Relaxed crystal structures

VCo7 (Fm-3m), relaxed in r2SCAN:
{"group": "Fm-3m", "cell": {"a": 7.064}, "sites": [["V", "4a", 0, 0, 0], ["Co", "4b", 0.5, 0.5, 0.5], ["Co", "24d", 0, 0.25, 0.25]]}

VMnCoGa (F-43m), no spin, relaxed in r2SCAN:
{"group": "F-43m", "cell": {"a": 5.693}, "sites": [["Ga", "4a", 0, 0, 0], ["V", "4b", 0.5, 0.5, 0.5], ["Mn", "4c", 0.25, 0.25, 0.25], ["Co", "4d", 0.75, 0.75, 0.75]]}

Zr3V4Fe2 (P-1), relaxed in r2SCAN:
{"group": "P-1", "cell": {"a": 5.081, "b": 5.1, "c": 12.701, "alpha": 89.01, "beta": 88.48, "gamma": 61.15}, "sites": [["Zr", "2i", 0.0029, 0.4949, 0.1232], ["Zr", "2i", 0.3324, 0.8336, 0.5424], ["Zr", "2i", 0.3336, 0.8388, 0.7929], ["V", "1a", 0, 0, 0], ["V", "1g", 0, 0.5, 0.5], ["V", "2i", 0.1685, 0.1633, 0.3324], ["V", "2i", 0.3316, 0.3372, 0.6675], ["V", "2i", 0.3357, 0.8265, 0.1657], ["Fe", "1d", 0.5, 0, 0], ["Fe", "1e", 0.5, 0.5, 0], ["Fe", "2i", 0.1674, 0.6637, 0.3323]]}

V12CuGe3 (Pmmm), relaxed in r2SCAN:
{"group": "Pmmm", "cell": {"a": 4.753, "b": 4.733, "c": 9.455}, "sites": [["V", "2m", 0, 0.2533, 0], ["V", "2n", 0, 0.2521, 0.5], ["V", "2s", 0.5, 0, 0.1208], ["V", "2s", 0.5, 0, 0.3695], ["V", "4x", 0.2504, 0.5, 0.2508], ["Cu", "1f", 0.5, 0.5, 0], ["Ge", "1h", 0.5, 0.5, 0.5], ["Ge", "2q", 0, 0, 0.2519]]}
